Relaxed structures from a DFT study of interstitial C near the interface of SiO2 on 4H-SiC(11-20)

They can include metastable forms and reference structures, such as a clean host or a free molecule. Learned potentials proposed many of the starting structures, and made any amorphous part.

A periodic cell (C161H8O114Si212, charge +2), relaxed in HSE06:
495
Lattice="10.6618 10.0772 0 -10.6618 10.0772 0 0.455 0.5969 26.1351" pbc="T T T"
C -2.554 12.184 0.546
C 8.105 12.195 0.544
C -4.239 9.512 0.64
C 6.419 9.519 0.618
Si -7.862 10.227 0.642
Si 2.801 10.228 0.627
C -7.846 12.149 0.626
C 2.83 12.151 0.589
Si 4.577 5.182 0.739
C -6.111 7.076 0.671
C 4.553 7.071 0.671
Si -4.318 7.617 0.683
Si 6.345 7.618 0.675
Si -2.54 10.281 0.735
Si 8.119 10.29 0.729
Si 4.571 15.265 0.732
Si 1.019 2.634 0.793
C 0.934 4.529 0.795
C -4.327 4.597 0.835
Si -0.739 5.351 0.804
C -0.609 7.219 0.755
C -9.583 9.514 0.767
C 1.08 9.512 0.757
Si 1.027 12.712 0.775
Si -4.327 12.799 0.79
Si 6.331 12.804 0.779
C 0.937 14.608 0.791
C -4.322 14.668 0.843
Si -0.737 15.429 0.8
C -0.611 17.299 0.753
Si 1.177 7.669 0.9
Si 1.175 17.747 0.904
Si -1.645 2.728 2.15
Si -1.638 12.804 2.145
Si 0.124 0.17 2.234
C -3.388 7.103 2.236
C 7.272 7.107 2.235
Si -1.613 7.769 2.243
C -6.987 9.614 2.209
C 3.674 9.614 2.2
C -1.641 9.655 2.243
C 9.014 9.658 2.242
Si -5.213 10.223 2.172
Si 0.13 10.248 2.228
Si 5.449 10.224 2.162
Si -6.965 12.742 2.205
Si 3.698 12.743 2.187
C 3.684 14.627 2.249
Si -1.615 17.849 2.242
C 0.113 2.053 2.28
C 3.685 4.549 2.256
C -1.635 4.618 2.283
Si -3.412 5.222 2.32
Si 1.913 5.16 2.297
Si -6.943 7.711 2.257
Si 3.72 7.711 2.255
C -5.202 12.111 2.275
C 0.122 12.131 2.268
C 5.461 12.112 2.265
C -1.633 14.696 2.281
Si 1.912 15.238 2.296
Si -3.409 15.301 2.323
C 1.986 7.03 2.383
C 1.985 17.107 2.385
C -4.305 9.615 3.733
C 6.355 9.616 3.729
Si 2.801 10.244 3.747
C 2.793 12.135 3.742
C -2.529 12.165 3.727
C 8.129 12.164 3.73
Si 1.01 2.679 3.802
C -4.316 4.57 3.821
C 1.015 4.56 3.826
Si -0.751 5.213 3.811
Si 4.579 5.2 3.786
C -6.049 7.098 3.781
C -0.744 7.113 3.791
C 4.614 7.099 3.782
Si -4.283 7.731 3.768
Si 1.036 7.72 3.825
Si 6.379 7.733 3.769
C -9.636 9.609 3.773
C 1.029 9.609 3.768
Si -7.864 10.243 3.753
Si -2.535 10.272 3.761
Si 8.124 10.272 3.763
C -7.872 12.135 3.757
Si -4.311 12.759 3.789
Si 1.013 12.757 3.794
Si 6.348 12.758 3.784
C -4.314 14.649 3.825
C 1.016 14.638 3.825
Si -0.75 15.291 3.811
Si 4.577 15.276 3.783
C -0.746 17.192 3.791
Si 1.035 17.796 3.828
Si 0.129 0.169 5.307
C 0.123 2.058 5.334
Si -1.649 2.694 5.292
C -1.647 4.58 5.334
C 3.685 4.573 5.322
Si -3.422 5.208 5.333
Si 1.912 5.205 5.335
C -3.408 7.104 5.312
C 7.253 7.105 5.316
Si -6.964 7.724 5.305
Si -1.639 7.735 5.312
Si 3.699 7.726 5.304
C -6.975 9.613 5.296
C -1.649 9.626 5.301
C 3.688 9.613 5.293
C 9.011 9.626 5.305
Si -5.201 10.244 5.281
Si 0.132 10.247 5.302
Si 5.461 10.245 5.281
C -5.203 12.137 5.323
C 0.125 12.137 5.327
C 5.459 12.136 5.318
Si -6.979 12.761 5.296
Si -1.646 12.772 5.289
Si 3.682 12.761 5.287
C -1.645 14.658 5.336
C 3.684 14.651 5.318
Si -3.419 15.287 5.336
Si 1.912 15.281 5.337
Si -1.639 17.812 5.316
C 1.924 7.099 5.35
C 1.922 17.177 5.353
Si 4.577 5.21 6.844
C -6.078 7.102 6.84
C 4.585 7.103 6.842
Si -4.305 7.728 6.834
Si 6.357 7.731 6.839
C -4.313 9.618 6.828
C 1.019 9.619 6.846
C 6.349 9.617 6.832
Si -7.869 10.245 6.828
Si 2.796 10.248 6.826
Si -2.538 10.253 6.83
Si 8.123 10.252 6.836
C -7.872 12.14 6.843
C -2.541 12.146 6.837
C 2.791 12.141 6.83
C 8.122 12.145 6.839
Si -4.315 12.767 6.849
Si 6.345 12.764 6.848
Si 4.576 15.284 6.845
Si 1.013 2.689 6.86
C -4.314 4.576 6.863
C 1.018 4.576 6.868
Si -0.756 5.212 6.853
C -0.748 7.108 6.851
Si 1.026 7.732 6.858
C -9.645 9.618 6.852
Si 1.015 12.767 6.854
C -4.313 14.655 6.869
C 1.019 14.655 6.871
Si -0.753 15.291 6.856
C -0.75 17.186 6.856
Si 1.026 17.806 6.865
C 0.123 2.068 8.409
Si -1.654 2.692 8.377
C -1.648 4.58 8.384
C 3.682 4.576 8.384
Si -3.422 5.209 8.382
Si 1.908 5.215 8.384
C -3.413 7.105 8.371
C 1.917 7.109 8.393
C 7.247 7.107 8.383
Si -6.971 7.725 8.363
Si -1.642 7.734 8.371
Si 3.691 7.733 8.361
C -6.981 9.616 8.37
C -1.651 9.623 8.371
C 3.682 9.618 8.372
C 9.01 9.622 8.38
Si -5.206 10.246 8.36
Si 5.457 10.249 8.367
Si 0.125 10.257 8.374
Si 10.785 10.251 8.382
C -5.21 12.142 8.396
C 0.121 12.149 8.4
C 5.455 12.141 8.39
Si -6.984 12.766 8.368
Si -1.651 12.773 8.372
Si 3.678 12.766 8.363
C -1.646 14.66 8.391
C 3.683 14.654 8.383
Si -3.418 15.292 8.385
Si 1.911 15.289 8.394
C 1.916 17.185 8.399
Si -1.641 17.811 8.381
Si 1.005 2.697 9.942
C -4.312 4.574 9.919
C 1.017 4.584 9.925
Si -0.759 5.216 9.901
Si 4.578 5.217 9.894
C -6.074 7.098 9.888
C -0.744 7.11 9.909
C 4.584 7.105 9.895
Si -4.301 7.724 9.893
Si 1.021 7.746 9.906
Si 6.361 7.736 9.907
C -9.654 9.627 9.929
C -4.317 9.618 9.901
C 1.008 9.635 9.919
C 6.342 9.622 9.916
Si -7.878 10.237 9.896
Si -2.542 10.252 9.896
Si 2.785 10.255 9.899
Si 8.12 10.251 9.909
C -7.881 12.136 9.919
C -2.548 12.148 9.919
C 2.781 12.144 9.895
C 8.121 12.145 9.924
Si -4.316 12.77 9.917
Si 1.01 12.779 9.934
Si 6.34 12.764 9.926
C -4.313 14.657 9.931
C 1.022 14.664 9.937
Si -0.75 15.295 9.911
Si 4.577 15.28 9.909
C -0.746 17.188 9.921
Si 1.026 17.81 9.923
C -1.648 4.58 11.433
C 3.668 4.568 11.441
Si -3.423 5.203 11.439
Si 1.899 5.24 11.434
C -3.384 7.097 11.418
C 1.915 7.128 11.447
C 7.27 7.11 11.447
Si -6.962 7.701 11.408
Si -1.624 7.744 11.431
Si 3.687 7.742 11.401
C -6.982 9.599 11.43
C -1.656 9.631 11.431
C 3.67 9.62 11.445
Si -5.217 10.233 11.425
Si 0.111 10.287 11.445
Si 5.439 10.259 11.445
Si -6.98 12.769 11.406
Si -1.658 12.783 11.441
Si 3.664 12.764 11.419
C 3.689 14.644 11.447
Si -3.408 15.296 11.443
C 0.126 2.091 11.523
Si -1.664 2.693 11.458
C 9.005 9.63 11.452
Si 10.78 10.263 11.464
C -5.224 12.136 11.486
C 5.441 12.147 11.473
C 0.105 12.179 11.501
C -1.639 14.666 11.451
Si 1.924 15.293 11.464
C 1.923 17.188 11.456
Si -1.615 17.82 11.453
Si 4.603 5.225 12.911
Si -0.776 5.252 12.936
C -6.015 7.03 12.88
C 4.628 7.074 12.885
Si -4.277 7.712 12.922
C -4.337 9.6 12.941
C 2.732 12.13 12.902
C -4.296 4.569 12.999
C 1.025 4.647 12.994
C -0.726 7.133 12.985
Si 1.033 7.821 12.959
Si 6.38 7.753 12.955
C 6.301 9.637 12.986
C 0.978 9.672 12.986
Si -7.886 10.177 12.953
Si -2.566 10.222 12.958
Si 8.081 10.233 12.98
Si 2.757 10.259 12.972
C -7.908 12.108 12.974
C -2.569 12.125 12.992
C 8.083 12.129 12.993
Si -4.296 12.762 12.988
Si 6.323 12.765 13.024
C -4.315 14.639 13.012
C 1.078 14.715 13.04
Si 4.586 15.228 12.988
Si -0.711 15.321 12.956
C -0.717 17.202 13.002
Si 1.068 17.823 13.005
C 1 19.71 13.005
Si 0.991 2.749 13.077
Si 1.017 12.819 13.051
Si -6.882 12.502 14.336
Si -1.695 2.741 14.439
C 3.453 4.774 14.416
Si -6.804 7.653 14.381
Si 3.83 7.725 14.385
C -6.929 9.508 14.445
Si 3.567 12.682 14.426
Si -1.667 12.824 14.438
C -1.652 4.622 14.462
Si -3.402 5.301 14.471
Si 1.756 5.55 14.477
C 7.233 7.14 14.514
C -3.414 7.156 14.48
C 2.011 7.346 14.498
Si -1.666 7.721 14.508
C -1.682 9.574 14.452
C 3.707 9.559 14.474
C 8.978 9.56 14.465
Si -5.164 10.092 14.524
Si 10.688 10.225 14.508
Si 0.022 10.254 14.499
C -1.628 14.699 14.458
Si -3.374 15.364 14.47
C 2.074 17.302 14.527
Si -1.657 17.778 14.528
C 0.061 2.057 14.593
Si 5.443 10.233 14.574
C 0.07 12.142 14.587
C 5.357 12.129 14.558
C 3.719 14.585 14.579
Si 1.988 15.414 14.59
C -5.178 11.987 14.663
H 8.487 9.941 15.368
H -2.18 9.952 15.352
C 3.582 3.877 15.474
H 2.877 12.172 15.626
O 4.721 7.243 15.704
O -5.922 7.264 15.73
O -7.618 9.568 15.724
O -4.247 5.035 15.841
O 0.898 5.136 15.771
O -1.011 6.953 15.846
O -4.446 9.416 15.815
O 6.17 9.449 15.829
O 3.06 9.524 15.786
O 5.488 12.786 15.845
O -4.212 14.918 15.805
O 0.953 15.153 15.811
O -0.975 17.008 15.847
Si -0.72 5.346 15.908
O 0.544 9.545 15.873
Si -0.649 15.404 15.904
Si 1.795 18.519 15.948
O 0.563 19.565 15.861
O 0.366 2.469 15.967
Si -4.369 7.769 15.981
Si 6.258 7.81 15.983
Si 1.763 8.497 15.969
O -4.836 12.422 15.965
O -2.177 12.429 15.956
O 8.48 12.422 15.966
O 0.348 12.532 15.977
Si 4.98 14.365 15.984
H 2.771 3.838 16.204
Si -5.346 13.937 16.313
Si -0.955 2.821 16.94
Si -0.958 12.897 16.947
O -1.063 4.44 17.206
O -1.063 14.517 17.202
O 1.683 7.655 17.329
O 1.708 17.722 17.329
O 6.902 7.443 17.427
O -3.734 7.471 17.439
O 4.357 14.68 17.419
O -5.933 14.472 17.664
O -0.923 2.088 18.333
O -1.02 12.177 18.35
Si 1.739 7.802 18.943
Si 7.18 8.044 18.936
Si -3.511 8.114 18.933
Si 1.754 17.846 18.943
O -2.062 8.85 18.989
O 8.621 8.797 18.964
Si 4.565 14.343 18.982
O -4.814 9.062 19.139
O -7.333 8.009 19.213
O 3.31 8.041 19.233
O 5.881 8.976 19.185
O 0.621 8.905 19.331
O 3.971 12.895 19.274
Si -5.981 14.289 19.262
O 6.133 14.354 19.33
O 0.635 18.946 19.345
O -6.466 12.8 19.506
O 3.789 10.437 19.601
O -7.003 10.385 19.688
O -4.457 14.467 19.675
O 1.405 6.47 19.807
O 1.433 16.509 19.802
Si -1.324 2.095 19.901
O 3.692 5.261 19.915
Si -6.251 8.995 19.876
Si 4.426 9.011 19.877
Si -1.315 12.191 19.939
O 3.797 15.407 19.89
Si -0.825 9.193 20.004
Si -0.821 19.242 19.992
O 7.257 6.987 20.149
O 7.791 12.523 20.122
O -3.501 7.076 20.157
Si 3.331 11.805 20.247
O 1.784 2.064 20.294
O 1.735 12.011 20.273
O -2.848 12.527 20.283
O -0.947 10.727 20.442
O 9.698 10.707 20.405
Si -7.319 11.768 20.378
Si 6.894 13.757 20.63
O -0.479 3.175 20.739
O -0.434 13.28 20.726
Si 2.432 5.718 20.818
Si 2.503 15.763 20.781
Si -3.689 13.745 20.9
Si 0.995 3.003 21.347
O -2.917 4.862 21.304
Si 1.041 13.033 21.317
O -0.907 8.399 21.396
O -6.036 8.612 21.422
O 4.589 8.659 21.439
O 1.813 14.444 21.378
O -0.925 18.48 21.4
O 1.685 4.454 21.459
Si -3.484 6.338 21.599
O -2.841 14.933 21.557
Si -3.46 16.422 21.639
O 5.835 13.303 21.735
O 3.754 11.85 21.798
O -6.921 11.773 21.929
O -4.795 13.26 21.938
O 3.019 6.632 22.015
O 3.031 16.677 22.012
O 5.659 6.364 22.15
O -4.989 6.34 22.203
Si -6.242 7.345 22.406
Si 4.414 7.372 22.399
O -2.528 6.992 22.722
Si 5.023 12.29 22.674
O 1.02 2.311 22.814
Si -1.642 8.335 22.827
Si -5.638 12.2 22.794
O 1.035 12.383 22.805
O -2.578 17.15 22.769
Si -1.656 18.467 22.834
O 5.921 11.015 23.018
O 8.035 9.633 23.137
O -4.738 10.915 23.06
O -2.623 9.566 23.153
O -6.269 7.881 23.923
O 4.409 7.872 23.927
Si 7.214 10.76 23.949
O -0.509 8.26 23.985
Si -3.423 10.7 23.975
O -2.579 12.087 23.968
O 8.092 12.122 23.965
O 4.54 13.003 24.027
O -0.513 18.374 23.979
O -0.605 3.78 24.082
O -6.129 12.895 24.145
O -0.62 13.83 24.069
Si 0.869 3.135 24.196
Si 0.864 13.208 24.182
O 2.242 4.008 24.375
O 2.224 14.1 24.366
O -3.06 4.565 24.462
O -3.066 14.62 24.48
Si -2.002 3.317 24.78
Si -2.01 13.367 24.781
Si 3.645 13.745 25.13
Si 3.639 3.647 25.177
Si -6.702 8.347 25.394
Si 3.963 8.341 25.395
Si -0.357 8.969 25.422
O -4.162 10.449 25.424
O 6.495 10.471 25.401
Si -0.353 19.06 25.424
Si -2.891 5.793 25.532
O -3.21 7.412 25.49
O 7.454 7.401 25.494
O -6.789 9.984 25.506
O 3.877 9.977 25.497
O -1.519 10.097 25.546
O 9.155 10.113 25.549
Si -2.886 15.859 25.538
O 4.329 5.074 25.561
O 0.962 9.95 25.555
O 0.768 12.525 25.65
O 4.321 15.168 25.551
O 0.972 20.032 25.56
O 0.767 2.449 25.662
O -1.284 5.643 25.709
O 2.475 7.739 25.721
H 6.016 12.965 25.748
O -1.277 15.714 25.702
O 2.473 17.82 25.725
H -4.641 12.952 25.764
H 1.913 5.52 26.057
H 1.916 15.604 26.056

A periodic cell (C161H8O114Si212, charge +1, net moment 1 μB), relaxed in HSE06:
495
Lattice="10.6618 10.0772 0 -10.6618 10.0772 0 0.455 0.5969 26.1351" pbc="T T T"
C -2.554 12.179 0.55
C 8.106 12.196 0.545
C 6.421 9.518 0.617
Si -7.861 10.226 0.647
Si 2.802 10.226 0.626
C -7.849 12.147 0.635
C 2.829 12.15 0.589
Si 4.578 5.18 0.74
C -6.11 7.075 0.672
C 4.554 7.069 0.67
Si -4.317 7.614 0.689
Si 6.346 7.617 0.676
C -4.237 9.507 0.652
Si -2.539 10.277 0.741
Si 8.12 10.29 0.731
Si 4.57 15.264 0.734
Si 1.017 2.631 0.794
C 0.934 4.527 0.795
C -4.327 4.596 0.835
Si -0.738 5.349 0.806
C -0.609 7.217 0.756
C -9.581 9.513 0.772
C 1.08 9.511 0.757
Si 1.027 12.711 0.776
Si -4.327 12.796 0.794
Si 6.331 12.804 0.78
C 0.937 14.607 0.792
C -4.32 14.666 0.845
Si -0.736 15.429 0.8
C -0.61 17.299 0.753
Si 1.178 7.667 0.9
Si 1.176 17.746 0.907
Si -1.638 12.802 2.147
Si 0.124 0.169 2.237
Si -1.645 2.727 2.152
C -3.386 7.1 2.239
C 7.273 7.106 2.234
Si -1.612 7.766 2.246
C -6.986 9.612 2.212
C 3.675 9.613 2.199
C -1.639 9.652 2.245
C 9.014 9.657 2.242
Si -5.212 10.221 2.179
Si 0.131 10.245 2.23
Si 5.449 10.223 2.162
Si -6.966 12.741 2.211
Si 3.698 12.741 2.187
C 3.684 14.625 2.249
Si -1.615 17.848 2.243
C 0.111 2.052 2.28
C 3.685 4.547 2.256
C -1.635 4.617 2.283
Si -3.411 5.219 2.323
Si 1.913 5.159 2.297
Si -6.942 7.709 2.26
Si 3.721 7.709 2.255
C -5.203 12.109 2.278
C 0.122 12.129 2.268
C 5.461 12.111 2.263
C -1.633 14.695 2.28
Si 1.912 15.236 2.297
Si -3.408 15.3 2.325
C 1.987 7.028 2.381
C 1.985 17.106 2.386
C -4.304 9.613 3.736
C 6.355 9.615 3.728
Si 2.801 10.242 3.748
C 2.792 12.134 3.741
C -2.529 12.163 3.727
C 8.128 12.163 3.729
Si 1.009 2.678 3.803
C -4.316 4.568 3.82
C 1.015 4.559 3.824
Si -0.751 5.211 3.813
Si 4.579 5.198 3.788
C -6.048 7.096 3.782
C -0.743 7.112 3.791
C 4.614 7.097 3.78
Si -4.282 7.729 3.772
Si 1.037 7.718 3.826
Si 6.379 7.731 3.77
C -9.636 9.607 3.774
C 1.03 9.607 3.768
Si -7.864 10.242 3.757
Si -2.534 10.27 3.765
Si 8.124 10.271 3.764
C -7.873 12.133 3.758
Si -4.311 12.757 3.792
Si 1.012 12.755 3.796
Si 6.347 12.756 3.785
C -4.313 14.647 3.825
C 1.016 14.636 3.824
Si -0.75 15.289 3.811
Si 4.577 15.274 3.785
C -0.746 17.19 3.79
Si 1.035 17.795 3.83
Si 0.129 0.167 5.309
C 0.122 2.057 5.332
Si -1.65 2.692 5.293
C -1.647 4.578 5.332
C 3.685 4.572 5.32
Si -3.422 5.206 5.335
Si 1.912 5.203 5.336
C -3.407 7.102 5.313
C 1.924 7.098 5.348
C 7.254 7.104 5.314
Si -6.964 7.722 5.308
Si -1.639 7.733 5.315
Si 3.699 7.724 5.305
C -6.975 9.611 5.297
C -1.649 9.624 5.301
C 3.687 9.612 5.291
C 9.011 9.624 5.303
Si -5.201 10.243 5.285
Si 0.132 10.245 5.304
Si 5.461 10.243 5.282
C -5.203 12.135 5.323
C 0.125 12.135 5.325
C 5.458 12.134 5.316
Si -6.98 12.76 5.299
Si -1.647 12.77 5.291
Si 3.682 12.759 5.288
C 3.684 14.649 5.317
C -1.645 14.657 5.334
Si -3.419 15.286 5.338
Si 1.912 15.28 5.338
Si -1.639 17.811 5.317
C 1.922 17.175 5.352
Si 4.577 5.207 6.846
C -6.078 7.101 6.84
C -0.748 7.106 6.85
C 4.585 7.101 6.839
Si -4.306 7.727 6.837
Si 6.357 7.729 6.84
C -4.313 9.616 6.829
C 1.018 9.617 6.845
C 6.348 9.616 6.829
Si -7.869 10.245 6.832
Si 2.795 10.246 6.828
Si 8.122 10.25 6.836
Si -2.538 10.252 6.833
C -7.873 12.139 6.842
C -2.541 12.145 6.835
C 2.79 12.139 6.828
C 8.121 12.143 6.836
Si 6.344 12.763 6.849
Si 4.575 15.283 6.847
Si 1.012 2.687 6.861
C -4.315 4.574 6.861
C 1.017 4.574 6.864
Si -0.756 5.21 6.853
Si 1.026 7.729 6.86
C -9.645 9.616 6.85
Si -4.316 12.765 6.853
Si 1.014 12.765 6.856
C -4.312 14.654 6.866
C 1.018 14.653 6.869
Si -0.754 15.289 6.857
C -0.749 17.184 6.853
Si 1.026 17.805 6.866
C 0.121 2.066 8.405
Si -1.655 2.691 8.377
C -1.65 4.578 8.38
C 3.682 4.575 8.38
Si -3.424 5.208 8.383
Si 1.908 5.211 8.384
C -3.415 7.104 8.371
C 1.917 7.106 8.39
C 7.247 7.105 8.379
Si -6.972 7.725 8.366
Si -1.642 7.732 8.373
Si 3.691 7.729 8.363
C -6.982 9.615 8.371
C -1.652 9.621 8.37
C 3.681 9.616 8.369
C 9.009 9.62 8.377
Si -5.207 10.247 8.364
Si 5.456 10.247 8.368
Si 0.124 10.254 8.376
Si 10.784 10.25 8.383
C -5.21 12.142 8.394
C 0.12 12.147 8.398
C 5.454 12.139 8.387
Si -6.985 12.765 8.373
Si -1.653 12.771 8.374
Si 3.677 12.764 8.363
C -1.646 14.658 8.387
C 3.682 14.653 8.38
Si -3.419 15.289 8.387
Si 1.911 15.287 8.394
C 1.916 17.183 8.396
Si -1.641 17.809 8.381
Si 1.005 2.695 9.941
C -4.317 4.574 9.915
C 1.015 4.581 9.917
Si -0.761 5.213 9.9
Si 4.575 5.212 9.9
C -6.076 7.099 9.889
C -0.745 7.108 9.906
C 4.585 7.102 9.89
Si -4.303 7.727 9.896
Si 1.023 7.74 9.909
Si 6.361 7.732 9.906
C -9.655 9.625 9.926
C -4.32 9.619 9.9
C 1.007 9.63 9.917
C 6.341 9.619 9.912
Si -7.879 10.242 9.902
Si 8.117 10.249 9.908
Si -2.545 10.253 9.898
Si 2.785 10.251 9.9
C -7.881 12.137 9.916
C -2.549 12.147 9.916
C 2.782 12.14 9.891
C 8.116 12.142 9.917
Si -4.32 12.769 9.926
Si 1.011 12.775 9.935
Si 6.338 12.763 9.925
C -4.312 14.657 9.925
C 1.023 14.661 9.933
Si -0.75 15.292 9.91
Si 4.574 15.281 9.909
C -0.745 17.186 9.915
Si 1.026 17.809 9.922
C -1.66 4.579 11.422
C 3.674 4.572 11.434
Si -3.428 5.204 11.436
Si 1.901 5.23 11.432
C -3.388 7.099 11.418
C 1.917 7.122 11.441
C 7.273 7.108 11.439
Si -6.965 7.709 11.412
Si -1.625 7.743 11.431
Si 3.692 7.731 11.405
C -6.988 9.606 11.437
C -1.658 9.63 11.429
C 3.67 9.614 11.441
C 9.002 9.627 11.446
Si -5.222 10.244 11.427
Si 0.112 10.279 11.447
Si 5.437 10.254 11.445
Si -6.989 12.772 11.423
Si -1.655 12.779 11.442
Si 3.664 12.76 11.418
C 3.688 14.642 11.445
C -1.635 14.664 11.443
Si -3.409 15.291 11.443
Si -1.616 17.817 11.449
C 0.117 2.087 11.513
Si -1.667 2.693 11.452
Si 10.776 10.262 11.462
C -5.223 12.142 11.485
C 5.44 12.145 11.469
C 0.109 12.173 11.496
Si 1.925 15.291 11.462
C 1.923 17.187 11.451
Si -0.778 5.248 12.922
Si 4.596 5.199 12.937
C -6.017 7.033 12.879
C 4.636 7.061 12.877
Si -4.281 7.722 12.923
Si 6.377 7.744 12.95
C -4.345 9.607 12.94
C 2.734 12.121 12.899
C 0.996 4.644 12.968
C -0.729 7.13 12.978
Si 1.04 7.8 12.964
C 6.3 9.632 12.982
C 0.982 9.658 12.984
Si -7.897 10.207 12.967
Si -2.571 10.226 12.957
Si 2.76 10.245 12.973
Si 8.077 10.23 12.976
C -7.918 12.121 12.97
C -2.56 12.126 12.981
C 8.079 12.127 12.985
Si -4.296 12.762 13.006
Si 1.02 12.811 13.047
Si 6.321 12.763 13.023
C -4.303 14.641 12.996
C 6.364 14.647 12.997
C 1.08 14.709 13.034
Si 4.586 15.232 12.986
Si -0.71 15.316 12.95
C -0.716 17.198 12.994
Si 1.067 17.825 13
C 0.995 19.708 13
Si 0.993 2.748 13.066
Si -1.698 2.742 14.43
C 3.491 4.707 14.393
Si 1.802 5.478 14.442
Si -6.807 7.668 14.376
Si 3.838 7.693 14.384
C -1.683 9.572 14.447
Si -6.925 12.629 14.363
Si 3.567 12.676 14.422
Si -1.663 12.818 14.431
C -1.656 4.623 14.45
Si -3.401 5.306 14.47
C 7.238 7.136 14.507
C -3.416 7.163 14.48
C 2.021 7.301 14.493
Si -1.663 7.719 14.502
C -6.944 9.517 14.45
C 3.708 9.536 14.472
C 8.976 9.556 14.458
Si -5.193 10.144 14.511
Si 0.025 10.242 14.495
Si 10.685 10.223 14.502
C -1.622 14.694 14.451
Si -3.377 15.355 14.463
C 2.072 17.297 14.519
Si -1.657 17.774 14.52
C 0.053 2.054 14.585
Si 5.441 10.222 14.573
C -5.191 12.042 14.6
C 0.077 12.133 14.585
C 5.355 12.122 14.556
C 3.718 14.58 14.573
Si 1.989 15.412 14.582
H -2.18 9.952 15.346
H 8.483 9.935 15.361
C 3.621 3.89 15.587
H 2.876 12.167 15.622
O 0.911 5.111 15.741
O 4.734 7.25 15.714
O -5.92 7.273 15.722
O -7.618 9.539 15.743
O -4.246 5.029 15.838
O -0.999 6.947 15.834
O -4.461 9.449 15.794
O 6.182 9.449 15.826
O 3.052 9.503 15.778
O 5.48 12.781 15.845
O -4.195 14.912 15.795
O 0.957 15.149 15.805
O -0.97 17.005 15.838
Si -0.698 5.34 15.884
O 0.544 9.516 15.861
O -4.817 12.415 15.938
Si -0.647 15.4 15.893
Si 1.789 18.508 15.942
O 0.558 19.556 15.852
O 0.352 2.455 15.964
Si -4.377 7.805 15.965
Si 6.269 7.805 15.978
Si 1.763 8.462 15.953
O -2.164 12.422 15.953
O 8.467 12.43 15.957
O 0.36 12.524 15.974
Si 4.981 14.363 15.975
H 2.828 3.953 16.327
Si -5.331 13.922 16.324
Si -0.964 2.826 16.926
Si -0.947 12.896 16.937
O -1.055 4.444 17.191
O -1.052 14.515 17.197
O 1.679 7.651 17.336
O 1.694 17.704 17.324
O 6.929 7.447 17.423
O -3.75 7.51 17.431
O 4.359 14.683 17.413
O -5.744 14.459 17.741
O -0.95 2.096 18.324
O -1.007 12.181 18.347
Si 1.726 7.828 18.943
Si 7.204 8.037 18.931
Si -3.524 8.138 18.927
Si 1.761 17.838 18.932
O 8.633 8.816 18.963
O -2.072 8.866 18.993
Si 4.565 14.347 18.973
O -7.326 8.013 19.192
O 3.297 8.065 19.247
O 5.892 8.948 19.19
O -4.821 9.092 19.155
O 0.613 8.944 19.319
O 3.924 12.923 19.277
Si -5.953 14.293 19.306
O 6.135 14.317 19.317
O 0.648 18.939 19.346
O 3.843 10.459 19.591
O -6.356 12.775 19.555
O -7.044 10.385 19.72
O 1.379 6.516 19.83
O 1.45 16.503 19.802
Si -1.319 2.098 19.895
O 3.602 5.205 19.868
Si -6.265 9.005 19.878
Si 4.437 9.015 19.875
Si -1.322 12.216 19.929
O -4.498 14.582 19.868
O 3.83 15.43 19.889
Si -0.833 9.218 20
Si -0.805 19.25 19.987
O -3.515 7.086 20.143
Si 3.332 11.804 20.245
O 7.796 12.506 20.152
O -3.347 17.069 20.155
O 1.834 2.153 20.287
O 1.731 11.967 20.287
O -2.849 12.59 20.258
O -0.985 10.748 20.449
O 9.735 10.717 20.399
Si -7.289 11.789 20.395
Si 6.895 13.749 20.628
O -0.474 3.184 20.724
O -0.421 13.286 20.722
Si 2.407 5.733 20.814
Si 2.523 15.755 20.774
Si -3.665 13.771 20.978
Si 0.997 3.04 21.346
O -2.921 4.868 21.285
Si 1.05 13.019 21.311
O -0.894 8.419 21.392
O -6.054 8.607 21.422
O 4.595 8.675 21.442
O 1.848 14.418 21.351
O -0.912 18.494 21.399
O 1.63 4.511 21.502
Si -3.484 6.346 21.583
O -2.786 14.946 21.623
Si -3.429 16.431 21.645
O 5.835 13.313 21.742
O 3.757 11.854 21.797
O -6.904 11.785 21.95
O 3.049 6.63 21.996
O -4.718 13.229 22.04
O 3.036 16.659 22.02
O 5.686 6.386 22.149
O -4.981 6.348 22.206
Si -6.243 7.341 22.407
Si 4.432 7.379 22.393
O -2.515 6.992 22.701
Si 5.023 12.295 22.674
O 1.021 2.322 22.803
Si -1.631 8.334 22.819
Si -5.623 12.176 22.83
O 1.036 12.384 22.805
O -2.566 17.174 22.782
Si -1.642 18.485 22.832
O 5.925 11.022 23.018
O 8.049 9.652 23.133
O -4.75 10.869 23.087
O -2.615 9.559 23.158
O -6.271 7.879 23.925
O 4.411 7.871 23.925
Si 7.219 10.768 23.949
O -0.504 8.256 23.984
Si -3.421 10.682 23.987
O -2.587 12.076 23.975
O 8.094 12.13 23.968
O 4.536 13.003 24.028
O -0.499 18.389 23.977
O -0.6 3.784 24.085
O -0.626 13.82 24.071
Si 0.874 3.137 24.192
O -6.13 12.862 24.179
Si 0.861 13.207 24.182
O 2.25 4.004 24.376
O 2.22 14.102 24.366
O -3.057 4.569 24.461
O -3.067 14.614 24.489
Si -1.998 3.323 24.783
Si -2.016 13.358 24.785
Si 3.641 13.745 25.13
Si 3.64 3.64 25.188
Si -6.702 8.347 25.396
Si 3.964 8.339 25.393
Si -0.358 8.965 25.422
O -4.161 10.438 25.436
O 6.499 10.472 25.399
Si -0.348 19.064 25.427
Si -2.891 5.794 25.535
O -3.209 7.413 25.492
O 7.455 7.398 25.496
O -6.789 9.983 25.509
O 3.877 9.976 25.496
O -1.523 10.091 25.548
Si -2.884 15.856 25.54
O 4.333 5.067 25.562
O 0.959 9.949 25.555
O 9.158 10.116 25.55
O 4.32 15.168 25.551
O 0.976 20.035 25.564
O 0.77 2.449 25.657
O -1.284 5.643 25.711
O 2.475 7.738 25.719
O 0.769 12.523 25.65
H 6.017 12.967 25.746
O -1.274 15.715 25.7
O 2.474 17.82 25.727
H -4.637 12.949 25.768
H 1.912 5.517 26.056
H 1.916 15.604 26.057
